Relaxed point defects in CuTeBa2InO3 (P4/nmm)

Each is one defect in a periodic cell, named by the atoms that it adds and removes. Nearby atoms may have rearranged, and its site needn't be the most stable one. Unless it was free, the lattice is the bulk crystal's, which may come from another functional.

Te in place of one Cu atom (Ba20Cu9In10O30Te11, charge +1), loosely relaxed in r2SCAN:
80
Lattice="-4.2704 -8.5407 0 -8.5407 4.2704 0 4.2704 0 -17.1947" pbc="T T T"
Cu -1.191 1.077 -17.181
Cu -5.323 1.369 -17.136
Te -5.347 -2.561 -16.682
Te -7.912 -3.374 -15.776
Te -2.79 -3.377 -15.757
Te 1.121 -3.274 -15.613
Te -3.249 0.991 -15.603
Te 0.989 0.979 -15.649
Ba -5.35 -5.344 -13.882
Ba -1.045 -5.419 -13.764
Ba -1.066 -1.102 -13.814
Ba -5.391 3.13 -13.775
Ba -5.342 -1.084 -13.688
O -7.477 -5.359 -12.203
O -3.213 -5.362 -12.203
O -5.337 -3.247 -12.164
O -1.074 1.066 -12.202
O -1.08 -7.523 -12.102
O -1.067 -3.247 -12.14
O -7.482 -1.109 -12.088
O -3.189 -1.098 -12.103
O 1.039 -1.092 -12.114
O -5.349 1.052 -12.075
In -3.226 -7.486 -11.794
In -7.477 -3.254 -11.763
In -3.195 -3.246 -11.778
In -3.19 1.059 -11.791
In 1.048 -3.227 -11.747
Ba -5.333 -5.359 -9.992
Ba -1.077 -5.366 -9.981
Ba -5.342 -1.092 -9.988
Ba -1.069 -1.068 -9.994
Ba -5.341 3.189 -9.987
O -3.248 -7.448 -9.717
O -7.452 -3.272 -9.697
O -3.203 -3.267 -9.707
O -7.493 1.054 -9.681
O -3.167 1.082 -9.715
O -1.057 -5.331 -7.455
O -5.365 -1.107 -7.485
O -1.048 -1.033 -7.461
O -5.33 3.252 -7.459
O -5.335 -5.346 -7.446
Ba -3.203 -7.46 -7.151
Ba -3.2 -3.207 -7.164
Ba -7.482 1.086 -7.153
Ba -3.18 1.087 -7.163
Ba -7.469 -3.21 -7.147
In -5.332 -5.33 -5.362
In -5.351 -1.062 -5.414
In -9.599 -1.046 -5.379
In -1.055 -1.044 -5.38
In -5.325 3.227 -5.381
O -1.058 -3.176 -5.063
O -3.21 -1.05 -5.092
O -5.328 1.074 -5.119
O -7.47 -5.317 -5.028
O -3.19 -5.315 -5.031
O -9.592 -3.176 -5.015
O -5.36 -3.19 -5.043
O -7.471 -1.047 -5.011
O -1.044 1.078 -5.025
O -7.455 3.235 -5.04
Ba -3.239 -3.137 -3.427
Ba -7.408 1.121 -3.407
Ba -3.211 1.076 -3.402
Ba -3.153 -7.46 -3.335
Ba -7.487 -3.175 -3.329
Te -5.32 -5.328 -1.671
Te -1.064 -1.022 -1.667
Te -9.596 -0.718 -1.688
Te -9.578 -5.41 -1.588
Te -5.297 -1.04 -1.57
Cu -5.723 -7.457 -0.224
Cu -4.984 -3.195 -0.208
Cu -7.434 -5.542 -0.107
Cu -3.285 -5.278 -0.084
Cu -7.374 -1.043 -0.05
Cu -7.47 2.974 -0.124
Cu -3.129 -1.175 -0.044

Te in place of one In atom (Ba20Cu10In9O30Te11, charge +1), relaxed in r2SCAN:
80
Lattice="-4.2704 -8.5407 0 -8.5407 4.2704 0 4.2704 0 -17.1947" pbc="T T T"
Cu -3.195 -1.06 -17.188
Cu -5.335 1.047 -17.19
Te -7.462 -3.201 -15.724
Te -3.2 -3.212 -15.652
Te 1.071 -3.206 -15.645
Te -3.2 1.077 -15.648
Te 1.083 1.063 -15.649
Ba -5.323 -5.351 -13.904
Ba -1.071 -5.329 -13.904
Ba -5.321 -1.062 -13.906
Ba -1.065 -1.068 -13.895
Ba -5.345 3.197 -13.902
O -3.198 -5.34 -12.189
O -1.031 -3.227 -12.198
O -3.222 -1.098 -12.181
O 1.094 -1.039 -12.182
O -5.334 1.067 -12.206
O -1.096 1.089 -12.198
O -1.049 -7.454 -11.998
O -7.487 -5.323 -11.988
O -5.348 -3.224 -12.006
O -7.451 -1.085 -11.988
Te -7.469 -3.205 -11.936
In -3.235 -7.47 -11.809
In -3.162 -3.209 -11.811
In 1.077 -3.17 -11.814
In -3.204 1.034 -11.814
Ba -5.288 -5.392 -10.013
Ba -1.108 -5.283 -10.015
O -7.466 -3.206 -10.032
Ba -1.065 -1.067 -9.987
Ba -5.28 -1.024 -10.016
Ba -5.39 3.154 -10.013
O -3.305 -7.444 -9.724
O -3.104 -3.242 -9.726
O -3.241 0.974 -9.728
O -7.434 1.162 -9.728
O -0.995 -5.382 -7.473
O -5.41 -5.303 -7.471
O -5.379 -1.146 -7.48
O -1.069 -1.07 -7.453
O -5.3 3.274 -7.472
Ba -3.194 -7.491 -7.14
Ba -7.473 -3.208 -7.146
Ba -3.21 -3.191 -7.144
Ba -7.489 1.055 -7.144
Ba -3.184 1.075 -7.144
In -5.343 -5.336 -5.376
In -9.604 -1.075 -5.378
In -5.342 -1.077 -5.387
In -1.068 -1.071 -5.364
In -5.333 3.205 -5.377
O -3.203 -5.341 -5.075
O -1.066 -3.211 -5.052
O -5.338 1.063 -5.088
O -7.476 -5.332 -5.031
O -9.598 -3.202 -5.032
O -5.348 -3.207 -5.037
O -7.469 -1.079 -5.032
O -3.21 -1.074 -5.046
O -1.068 1.069 -5.049
O -7.468 3.202 -5.044
Ba -3.203 -7.472 -3.327
Ba -7.472 -3.202 -3.314
Ba -3.207 -3.211 -3.333
Ba -7.467 1.064 -3.335
Ba -3.207 1.063 -3.334
Te -9.605 -5.345 -1.558
Te -5.346 -5.336 -1.551
Te -1.08 -1.085 -1.553
Te -9.596 -1.067 -1.547
Te -5.336 -1.064 -1.518
Cu -5.328 -7.471 -0.042
Cu -7.482 -5.364 -0.001
Cu -3.199 -5.313 -0.036
Cu -9.586 -3.212 -0.035
Cu -5.341 -3.216 -0.007
Cu -3.198 -1.069 -0.004
Cu -5.33 1.095 -0.006
Cu -7.487 3.192 -0.042

Ba in place of one O atom (Ba21Cu10In10O29Te10, charge +2), loosely relaxed in r2SCAN:
80
Lattice="-4.2704 -8.5407 0 -8.5407 4.2704 0 4.2704 0 -17.1947" pbc="T T T"
Cu -1.123 -3.225 -17.19
Cu -3.092 -1.11 -17.178
Cu 1.261 -1.055 -17.192
Cu -1.201 1.082 -17.19
Te -7.526 -3.245 -15.807
Te 1.042 -3.213 -15.685
Te 1.012 1.082 -15.698
Te -3.212 -3.243 -15.638
Te -3.267 1.027 -15.629
Ba -1.04 -1.049 -13.973
Ba -1.056 -5.427 -13.9
Ba -5.384 -5.3 -13.875
Ba -5.422 -1.156 -13.927
Ba -5.28 3.269 -13.904
O -1.084 -3.156 -12.316
O -3.192 -1.058 -12.279
O -5.314 1 -12.288
O -7.524 -1.08 -12.196
O 1.124 -1.071 -12.242
O -1.006 1.066 -12.179
O -7.473 -5.369 -12.137
O -3.18 -5.337 -12.127
O -5.35 -3.208 -12.134
In 1.074 -3.217 -12.058
In -3.244 -3.165 -11.963
In -3.13 1.037 -11.976
In -3.179 -7.495 -11.773
O -1.088 -7.496 -11.703
In -7.448 -3.198 -11.32
Ba -1.06 -4.802 -10.277
Ba -5.338 2.689 -10.291
Ba -5.227 -5.447 -10.074
Ba -5.139 -1.033 -10.099
Ba -1.074 -1.028 -10.069
O -7.493 1.109 -9.901
O -3.157 -3.089 -9.823
O -3.203 0.965 -9.83
O -3.447 -7.502 -9.627
Ba -9.684 -3.198 -8.585
O -1.023 -5.074 -7.614
O -5.286 2.962 -7.615
O -5.255 -1.126 -7.431
O -1.131 -1.057 -7.373
O -5.366 -5.342 -7.324
Ba -3.104 -3.148 -7.178
Ba -7.466 1.084 -7.225
Ba -3.252 1.054 -7.174
Ba -3.764 -7.477 -6.935
Ba -6.951 -3.212 -6.923
O -9.601 -3.191 -5.752
In -9.575 -1.071 -5.5
In -5.326 3.226 -5.497
In -5.272 -1.012 -5.309
In -5.32 -5.33 -5.159
In -1.089 -1.124 -5.244
O -7.437 -1.13 -5.06
O -5.317 1.104 -5.079
O -3.152 -5.399 -5.007
O -7.49 -5.233 -4.99
O -5.26 -3.186 -4.958
O -1.017 -3.24 -5.036
O -7.449 3.263 -5.045
O -3.189 -1.069 -4.944
O -1.121 1.066 -4.915
Ba -3.136 -7.472 -3.256
Ba -3.132 -3.224 -3.273
Ba -7.402 1.072 -3.335
Ba -3.218 1.102 -3.264
Ba -7.42 -3.165 -3.228
Te -5.261 -5.328 -1.588
Te -0.983 -1.058 -1.62
Te -9.536 -5.303 -1.525
Te -5.244 -1.067 -1.503
Te -9.504 -1.021 -1.544
Cu -5.479 -7.481 -0.074
Cu -7.341 -5.333 -0.02
Cu -3.092 -5.335 -0.045
Cu -9.573 -3.124 -0.009
Cu -9.648 1.154 -0.013
Cu -7.403 3.057 -0.047

Ba in place of one O atom (Ba21Cu10In10O29Te10, charge +4), loosely relaxed in r2SCAN:
80
Lattice="-4.2704 -8.5407 0 -8.5407 4.2704 0 4.2704 0 -17.1947" pbc="T T T"
Cu -2.996 -5.355 -17.174
Cu -1.252 -3.228 -17.186
Cu 1.282 -1.074 -17.19
Cu -2.97 -1.045 -17.169
Cu -5.53 1.103 -17.154
Cu -1.227 1.054 -17.16
Cu -3.026 3.208 -17.161
Cu 1.264 -5.316 -17.133
Cu -5.554 -3.218 -17.142
Te -3.345 -3.191 -15.657
Te 0.972 1.051 -15.665
Te -7.627 -3.22 -15.561
Te 0.904 -3.198 -15.635
Te -3.32 1.102 -15.636
Ba -5.395 -1.009 -13.99
Ba -5.334 -5.411 -13.929
Ba -1.227 -5.321 -13.92
Ba -1.132 -1.009 -13.932
Ba -5.501 3.157 -13.881
In -7.541 -3.225 -12.479
O -1.184 -3.146 -12.287
O -3.284 -1.011 -12.297
O -5.46 -3.212 -12.159
O -5.44 1.007 -12.243
O -1.079 -7.496 -12.059
O -3.267 -5.306 -12.143
In -3.34 -3.115 -12.062
O 0.999 -1.082 -12.118
O -1.086 1.116 -12.061
In 0.93 -3.271 -12
O -7.606 -1.159 -11.971
In -3.243 1.094 -11.893
In -3.191 -7.483 -11.82
O -7.568 -5.261 -11.779
Ba -5.249 -5.373 -10.112
Ba -1.391 -4.602 -10.081
Ba -5.242 -1.123 -10.104
Ba -1.148 -0.961 -10.085
Ba -5.606 2.465 -10.058
O -3.358 -3.049 -9.88
O -3.404 0.877 -9.791
O -7.687 1.045 -9.832
O -3.034 -7.364 -9.706
Ba -9.052 -3.195 -9.35
O -9.312 -1.295 -7.591
O -5.085 3.471 -7.605
O -1.066 -0.955 -7.499
O -5.296 -5.283 -7.448
O -5.327 -1.203 -7.432
Ba -3.087 1.059 -7.158
Ba -3.307 -7.492 -7.077
Ba -3.258 -3.107 -7.107
Ba -7.464 0.931 -7.112
Ba -7.164 -3.218 -6.706
In -5.237 3.236 -5.466
In -9.52 -1.125 -5.445
In -0.987 -1.091 -5.4
In -5.225 -5.375 -5.31
In -5.224 -1.027 -5.304
O -0.969 -3.248 -5.198
O -5.243 1.11 -5.187
O -3.086 -5.361 -5.115
O -7.372 3.186 -5.148
O -7.373 -5.32 -4.993
O -9.47 -3.213 -4.983
O -7.374 -1.076 -4.987
O -3.109 -1.08 -5.023
O -0.97 1.049 -5.018
O -5.218 -3.214 -4.947
Ba -3.062 -7.496 -3.301
Ba -3.061 -3.223 -3.303
Ba -7.362 1.073 -3.328
Ba -3.097 1.086 -3.305
Ba -7.375 -3.21 -3.142
Te -5.155 -5.358 -1.477
Te -9.471 -5.348 -1.454
Te -5.163 -1.068 -1.494
Te -0.9 -1.074 -1.502
Te -9.456 -1.066 -1.425
Cu -5.513 -7.489 -0.032

Ba in place of one Te atom (Ba21Cu10In10O30Te9, charge +2), relaxed in r2SCAN:
80
Lattice="-4.2704 -8.5407 0 -8.5407 4.2704 0 4.2704 0 -17.1947" pbc="T T T"
Cu -0.969 1.051 -17.156
Cu -3.235 -5.369 -17.066
Cu -1.15 -3.091 -17.134
Cu 1.026 -1.165 -17.137
Cu -3.098 -1.034 -17.132
Cu -5.344 1.088 -17.06
Ba -7.469 -3.189 -16.585
Te -3.21 -3.207 -15.494
Te 1.041 -3.22 -15.487
Te 1.075 1.026 -15.497
Te -3.176 1.053 -15.514
Ba -1.079 -5.366 -13.679
Ba -5.331 -5.34 -13.681
Ba -5.352 -1.073 -13.686
Ba -1.07 -1.08 -13.748
Ba -5.317 3.181 -13.687
O 1.068 -1.082 -12.155
O -1.066 1.048 -12.151
O -1.165 -7.491 -12.069
O -3.204 -5.35 -12.08
In -7.473 -3.213 -12.076
O -5.24 -3.209 -12.077
O -1.071 -3.209 -12.15
O -3.204 -1.075 -12.15
O -7.478 -0.979 -12.062
O -5.337 1.056 -12.073
O -3.198 3.095 -12.061
In -3.246 -7.488 -11.719
In -3.161 -3.211 -11.717
In 1.066 -3.169 -11.717
In -3.201 1.014 -11.717
Ba -0.994 -5.385 -10.025
Ba -5.411 -5.308 -10.026
Ba -5.378 -1.148 -10.031
Ba -5.294 3.268 -10.025
O -7.471 -3.211 -9.878
Ba -1.065 -1.077 -9.948
O -3.249 -7.567 -9.656
O -3.165 -3.13 -9.654
O -3.119 1.021 -9.653
O -7.564 1.108 -9.654
O -1.046 -5.377 -7.469
O -5.376 -5.307 -7.468
O -5.387 -1.101 -7.481
O -5.292 3.254 -7.466
O -1.053 -1.067 -7.429
Ba -7.47 -3.204 -7.288
Ba -3.208 -7.474 -7.192
Ba -3.19 -3.208 -7.192
Ba -7.471 1.076 -7.192
Ba -3.194 1.062 -7.192
In -5.343 -5.332 -5.412
In -9.604 -1.076 -5.413
In -5.344 -1.074 -5.429
In -1.056 -1.065 -5.383
In -5.327 3.221 -5.411
O -5.338 1.071 -5.055
O -7.471 -5.333 -5
O -3.204 -5.335 -5.027
O -9.607 -3.195 -4.99
O -5.328 -3.201 -5.024
O -1.06 -3.207 -5.015
O -7.471 -1.067 -5.021
O -3.205 -1.065 -5.036
O -1.067 1.074 -5.009
O -7.459 3.211 -5.005
Ba -3.202 -7.458 -3.427
Ba -7.443 -3.187 -3.445
Ba -3.206 -3.181 -3.446
Ba -7.458 1.047 -3.447
Ba -3.226 1.069 -3.448
Te -9.594 -5.32 -1.525
Te -5.362 -5.324 -1.497
Te -1.057 -1.077 -1.517
Te -9.603 -1.041 -1.505
Te -5.318 -1.046 -1.549
Cu -6.213 -7.499 -0.425
Cu -3.231 -4.45 -0.43
Cu -8.722 -3.172 -0.425
Cu -7.437 2.339 -0.425

Ba in place of one Te atom (Ba21Cu10In10O30Te9, charge +4), relaxed in r2SCAN:
80
Lattice="-4.2704 -8.5407 0 -8.5407 4.2704 0 4.2704 0 -17.1947" pbc="T T T"
Cu -3.216 -5.358 -17.064
Cu -1.191 -3.168 -17.142
Cu 1.01 -1.163 -17.122
Cu -3.146 -0.981 -17.119
Cu -5.337 1.046 -17.064
Cu -0.956 1.037 -17.13
Ba -7.461 -3.195 -16.718
Te -3.241 -3.179 -15.472
Te 1.028 -3.244 -15.482
Te 1.104 1.032 -15.467
Te -3.163 1.097 -15.477
Ba -5.282 -5.381 -13.709
Ba -1.12 -5.3 -13.71
Ba -1.065 -1.072 -13.745
Ba -5.294 -1.015 -13.711
Ba -5.375 3.143 -13.713
O -1.046 -7.484 -12.22
O -7.465 -5.32 -12.214
O -5.354 -3.197 -12.216
O -7.477 -1.088 -12.22
O -3.201 -5.339 -12.111
O -1.085 -3.206 -12.114
O 1.072 -1.09 -12.117
O -3.2 -1.05 -12.116
O -5.334 1.064 -12.109
O -1.044 1.067 -12.116
In -3.177 -7.489 -11.757
In -3.222 -3.19 -11.751
In 1.058 -3.226 -11.752
In -3.186 1.086 -11.752
In -7.47 -3.203 -11.742
Ba -5.328 -5.339 -9.963
Ba -1.07 -5.339 -9.962
Ba -5.337 -1.064 -9.964
Ba -1.064 -1.069 -9.981
Ba -5.331 3.196 -9.964
O -3.129 -7.485 -9.705
O -7.474 -3.199 -9.698
O -3.271 -3.191 -9.699
O -7.486 0.994 -9.701
O -3.184 1.134 -9.701
O -5.322 -5.351 -7.46
O -1.099 -5.331 -7.46
O -1.056 -1.072 -7.474
O -5.334 -1.046 -7.469
O -5.333 3.194 -7.461
Ba -3.194 -7.476 -7.194
Ba -7.475 -3.207 -7.176
Ba -3.205 -3.208 -7.184
Ba -7.471 1.062 -7.185
Ba -3.196 1.071 -7.184
In -5.334 -5.344 -5.404
In -9.616 -1.065 -5.404
In -5.335 -1.064 -5.416
In -1.061 -1.071 -5.417
In -5.333 3.201 -5.404
O -7.468 -5.338 -5.015
O -3.206 -5.337 -4.998
O -9.604 -3.202 -5.023
O -5.334 -3.201 -5.041
O -1.065 -3.203 -5.014
O -7.475 -1.071 -5.04
O -3.198 -1.067 -5.034
O -5.338 1.067 -5.017
O -1.066 1.06 -5.018
O -7.468 3.201 -5.019
Ba -3.203 -7.48 -3.464
Ba -7.446 -3.192 -3.447
Ba -3.209 -3.174 -3.444
Ba -7.466 1.044 -3.445
Ba -3.22 1.054 -3.441
Te -5.359 -5.355 -1.491
Te -9.588 -5.327 -1.496
Te -9.613 -1.053 -1.499
Te -5.338 -1.065 -1.486
Te -1.053 -1.092 -1.482
Cu -6.211 -7.513 -0.404
Cu -3.237 -4.455 -0.434
Cu -8.718 -3.172 -0.42
Cu -7.43 2.32 -0.419

Ba in place of one Te atom (Ba21Cu10In10O30Te9, charge +3, atomic moments summing to 0.4 μB), relaxed in r2SCAN:
80
Lattice="-4.2704 -8.5407 0 -8.5407 4.2704 0 4.2704 0 -17.1947" pbc="T T T"
Cu -3.233 -5.369 -17.058
Cu -1.163 -3.106 -17.138
Cu 1.029 -1.17 -17.135
Cu -3.109 -1.02 -17.125
Cu -0.96 1.046 -17.14
Cu -5.344 1.092 -17.056
Ba -7.475 -3.189 -16.689
Te -3.208 -3.203 -15.476
Te 1.042 -3.218 -15.475
Te 1.08 1.031 -15.474
Te -3.177 1.055 -15.492
Ba -1.067 -1.08 -13.753
Ba -1.076 -5.356 -13.706
Ba -5.33 -5.347 -13.709
Ba -5.343 -1.073 -13.715
Ba -5.326 3.181 -13.713
O -1.091 -7.49 -12.116
O -7.469 -5.374 -12.113
O -3.203 -5.35 -12.115
O -5.313 -3.211 -12.12
O -1.071 -3.22 -12.142
O -7.474 -1.053 -12.116
O -3.21 -1.074 -12.146
O 1.077 -1.084 -12.149
O -5.336 1.056 -12.115
O -1.063 1.059 -12.144
In -3.214 -7.49 -11.751
In -7.472 -3.214 -11.837
In 1.067 -3.201 -11.75
In -3.191 -3.209 -11.749
In -3.199 1.044 -11.747
Ba -1.039 -5.35 -9.993
Ba -5.363 -5.341 -9.993
Ba -5.345 -1.103 -9.997
Ba -1.065 -1.077 -9.97
Ba -5.328 3.222 -9.992
O -7.471 -3.211 -9.753
O -3.209 -7.526 -9.692
O -3.2 -3.171 -9.69
O -7.516 1.066 -9.691
O -3.159 1.057 -9.689
O -5.355 -5.334 -7.464
O -1.071 -5.347 -7.466
O -5.355 -1.077 -7.476
O -1.053 -1.067 -7.453
O -5.32 3.231 -7.463
Ba -3.202 -7.475 -7.194
Ba -7.472 -3.205 -7.219
Ba -3.197 -3.205 -7.191
Ba -7.472 1.071 -7.19
Ba -3.193 1.068 -7.19
In -5.34 -5.336 -5.406
In -9.61 -1.068 -5.409
In -5.338 -1.068 -5.422
In -1.058 -1.066 -5.398
In -5.332 3.214 -5.405
O -7.471 -5.332 -5.007
O -3.206 -5.334 -5.019
O -9.607 -3.195 -5.006
O -5.331 -3.2 -5.032
O -1.062 -3.203 -5.016
O -7.472 -1.066 -5.032
O -3.201 -1.064 -5.036
O -5.338 1.071 -5.042
O -1.067 1.069 -5.014
O -7.464 3.21 -5.01
Ba -3.202 -7.462 -3.443
Ba -7.446 -3.185 -3.441
Ba -3.207 -3.177 -3.444
Ba -7.461 1.047 -3.443
Ba -3.224 1.066 -3.444
Te -9.591 -5.322 -1.504
Te -5.364 -5.327 -1.487
Te -1.056 -1.078 -1.502
Te -9.603 -1.04 -1.495
Te -5.322 -1.047 -1.522
Cu -6.234 -7.501 -0.419
Cu -3.232 -4.442 -0.423
Cu -8.715 -3.169 -0.413
Cu -7.431 2.326 -0.412

Ba in place of one Cu atom (Ba21Cu9In10O30Te10, charge +1), loosely relaxed in r2SCAN:
80
Lattice="-4.2704 -8.5407 0 -8.5407 4.2704 0 4.2704 0 -17.1947" pbc="T T T"
Cu -3.344 3.031 -17.188
Cu -2.975 -5.465 -17.15
Cu 0.843 -5.221 -17.149
Cu -1.071 0.771 -17.053
Cu -5.315 1.324 -17.049
Te 1.1 -3.185 -15.603
Te 1.051 1.037 -15.602
Te -7.787 -3.218 -15.491
Te -2.872 -3.198 -15.48
Te -3.19 1.072 -15.523
Ba -5.321 -5.323 -13.806
Ba -5.339 -1.078 -13.8
Ba -1.008 -1.043 -13.775
Ba -5.385 3.172 -13.777
Ba -1.064 -5.34 -13.735
O -7.472 -5.347 -12.165
O -5.333 -3.203 -12.166
O -3.193 -1.061 -12.159
O -1.079 -7.486 -12.084
O -3.208 -5.331 -12.122
O -1.047 -3.197 -12.084
O -7.46 -1.08 -12.119
O 1.072 -1.067 -12.083
O -5.341 1.041 -12.143
O -1.059 1.096 -12.14
In -3.202 -7.464 -11.763
In -7.476 -3.221 -11.807
In -3.191 -3.192 -11.81
In 1.075 -3.213 -11.767
In -3.2 1.067 -11.806
Ba -5.335 -5.33 -10.009
Ba -1.071 -5.346 -10
Ba -5.337 -1.081 -10.031
Ba -1.072 -1.054 -10.032
Ba -5.322 3.201 -10.012
O -3.223 -7.441 -9.696
O -7.448 -3.236 -9.732
O -3.211 -3.19 -9.732
O -7.443 1.045 -9.701
O -3.206 1.075 -9.731
O -1.092 -5.359 -7.471
O -5.349 -5.337 -7.463
O -5.365 -1.104 -7.509
O -1.047 -1.039 -7.51
O -5.31 3.234 -7.475
Ba -3.197 -7.467 -7.179
Ba -7.48 -3.21 -7.196
Ba -3.218 -3.209 -7.199
Ba -7.473 1.066 -7.196
Ba -3.194 1.078 -7.197
In -5.34 -5.338 -5.389
In -9.624 -1.062 -5.397
In -5.355 -1.072 -5.444
In -1.057 -1.062 -5.444
In -5.324 3.199 -5.401
O -5.38 -3.197 -5.058
O -1.08 -3.185 -5.125
O -7.487 -1.077 -5.07
O -3.206 -1.066 -5.133
O -5.331 1.053 -5.131
O -1.035 1.06 -5.051
O -7.462 3.216 -5.071
O -7.47 -5.347 -5.024
O -3.211 -5.331 -5.027
O -9.611 -3.202 -5.024
Ba -7.47 1.07 -3.467
Ba -3.191 -7.485 -3.392
Ba -7.491 -3.197 -3.403
Ba -3.244 -3.125 -3.442
Ba -3.183 0.995 -3.433
Te -5.336 -5.343 -1.686
Te -9.652 -0.638 -1.656
Te -5.343 -1.165 -1.58
Te -1.089 -0.988 -1.579
Te -5.318 2.766 -1.621
Cu -5.451 -7.392 -0.083
Cu -5.203 -3.288 -0.075
Ba -9.585 -3.189 -0.059
Cu -7.405 -0.795 -0.091
Cu -3.218 -1.068 -0.001

Ba in place of one In atom (Ba21Cu10In9O30Te10, charge -1), loosely relaxed in r2SCAN:
80
Lattice="-4.2704 -8.5407 0 -8.5407 4.2704 0 4.2704 0 -17.1947" pbc="T T T"
Te -3.193 -3.179 -15.762
Te 1.08 1.026 -15.759
Te -3.17 1.079 -15.758
Te 1.043 -3.218 -15.745
Te -7.456 -3.196 -15.643
Ba -5.244 -5.397 -13.911
Ba -1.149 -5.292 -13.897
Ba -1.06 -1.069 -13.859
Ba -5.271 -0.98 -13.901
Ba -5.381 3.114 -13.902
O -1.303 -7.511 -12.471
O -5.076 -3.176 -12.495
O -7.499 -0.824 -12.454
O -3.159 2.953 -12.461
O -1.112 -3.164 -12.12
O 1.035 -1.117 -12.122
O -3.155 -1.021 -12.111
O -1.01 1.025 -12.13
O -3.193 -5.342 -11.958
O -5.33 1.067 -11.965
Ba -7.457 -3.207 -11.875
In -3.222 -7.497 -11.783
In -3.169 -3.186 -11.774
In 1.054 -3.174 -11.777
In -3.174 1.038 -11.775
Ba -5.286 -5.385 -9.97
Ba -1.073 -5.32 -9.967
Ba -1.06 -1.067 -9.996
Ba -5.306 -1.031 -9.963
Ba -5.361 3.179 -9.97
O -3.156 -7.548 -9.676
O -3.287 -3.129 -9.672
O -7.542 1.015 -9.671
O -3.119 1.13 -9.67
O -7.526 -3.156 -9.464
O -5.224 -5.394 -7.428
O -1.186 -5.274 -7.426
O -1.073 -1.067 -7.423
O -5.281 -0.949 -7.419
O -5.395 3.086 -7.428
Ba -3.207 -7.482 -7.123
Ba -3.196 -3.193 -7.122
Ba -7.479 1.073 -7.119
Ba -3.192 1.059 -7.119
Ba -7.472 -3.199 -7.036
In -5.319 -5.346 -5.34
In -9.628 -1.06 -5.34
In -1.068 -1.067 -5.337
In -5.328 -1.049 -5.329
In -5.347 3.181 -5.341
O -9.618 -3.214 -5.058
O -5.326 -3.198 -5.052
O -7.465 -5.35 -5.047
O -1.069 -3.199 -5.004
O -7.484 -1.062 -5.044
O -3.195 -1.066 -4.995
O -1.064 1.064 -5.008
O -7.478 3.199 -5.004
O -3.202 -5.342 -4.95
O -5.34 1.069 -4.949
Ba -3.205 -7.489 -3.308
Ba -7.481 -3.216 -3.339
Ba -3.192 -3.202 -3.304
Ba -7.492 1.069 -3.302
Ba -3.189 1.068 -3.303
Te -5.346 -1.073 -1.683
Te -9.608 -5.349 -1.594
Te -5.332 -5.337 -1.606
Te -9.609 -1.092 -1.596
Te -1.073 -1.072 -1.565
Cu -7.464 -5.362 -0.06
Cu -5.354 -3.176 -0.09
Cu -3.27 -1.127 -0.083
Cu -7.436 -1.041 -0.083
Cu -5.312 1.012 -0.086
Cu -5.265 -7.454 -0.036
Cu -3.212 -5.393 -0.041
Cu -9.64 -3.22 -0.038
Cu -9.606 1.03 -0.045
Cu -7.462 3.281 -0.034

Cu in place of one O atom (Ba20Cu11In10O29Te10, charge +1), loosely relaxed in r2SCAN:
80
Lattice="-4.2704 -8.5407 0 -8.5407 4.2704 0 4.2704 0 -17.1947" pbc="T T T"
Cu -3.172 3.395 -17.189
Cu 1.115 -5.417 -17.14
Cu -3.298 -5.277 -17.123
Te -3.192 1.051 -15.917
Te 0.92 -3.154 -15.716
Te 1.247 1.02 -15.705
Te -7.305 -3.186 -15.453
Te -3.342 -3.237 -15.438
Ba -5.321 -5.846 -13.922
Ba -5.336 -0.569 -13.921
Ba -1.051 -5.343 -13.795
Ba -1.093 -1.094 -13.818
Ba -5.283 3.229 -13.822
Cu -5.335 -3.207 -13.529
O 1.079 -1.07 -12.226
O -3.307 -1.014 -12.151
O -0.984 -7.484 -12.099
O -7.349 -5.391 -12.146
O -3.237 -5.427 -12.129
O -1.135 -3.197 -12.102
O -7.419 -0.981 -12.13
O -1.051 0.93 -12.023
O -5.339 1.203 -12.024
In -7.354 -3.194 -11.856
In -3.306 -3.212 -11.861
In -3.155 -7.532 -11.74
In 1.034 -3.148 -11.738
In -3.195 1.066 -11.681
Ba -5.311 -5.38 -9.965
Ba -1.063 -5.333 -10.024
Ba -1.105 -1.107 -9.977
Ba -5.349 -1.025 -9.963
Ba -5.297 3.237 -9.975
O -7.294 -3.191 -9.762
O -3.368 -3.203 -9.767
O -3.109 -7.545 -9.67
O -7.558 1.125 -9.666
O -3.198 1.067 -9.619
O -1.083 -5.336 -7.454
O -5.314 -5.327 -7.438
O -1.114 -1.089 -7.428
O -5.349 -1.048 -7.427
O -5.314 3.209 -7.428
Ba -3.233 -3.206 -7.15
Ba -3.188 -7.491 -7.121
Ba -7.45 -3.189 -7.148
Ba -7.486 1.09 -7.11
Ba -3.213 1.063 -7.085
In -5.337 -5.34 -5.359
In -9.619 -1.064 -5.363
In -5.347 -1.057 -5.34
In -1.086 -1.072 -5.345
In -5.333 3.208 -5.343
O -7.465 -5.339 -4.998
O -3.211 -5.334 -4.994
O -9.618 -3.198 -5.016
O -5.34 -3.201 -5.036
O -1.077 -3.205 -4.996
O -7.484 -1.063 -5.015
O -3.216 -1.066 -4.969
O -5.34 1.076 -4.977
O -1.084 1.068 -5.005
O -7.481 3.207 -5.025
Ba -3.231 -7.466 -3.332
Ba -7.468 -3.202 -3.347
Ba -3.216 -3.204 -3.312
Ba -7.487 1.073 -3.309
Ba -3.199 1.069 -3.292
Te -9.609 -5.323 -1.563
Te -9.643 -1.098 -1.564
Te -5.392 -1.061 -1.517
Te -1.051 -1.061 -1.51
Te -5.357 -5.325 -1.41
Cu -9.567 -3.217 -0.064
Cu -3.233 -1.056 -0.062
Cu -9.788 1.021 -0.055
Cu -5.063 -7.484 -0.009
Cu -5.574 -3.153 -0.006
Cu -7.552 -1.312 0
Cu -5.117 1.107 -0.042
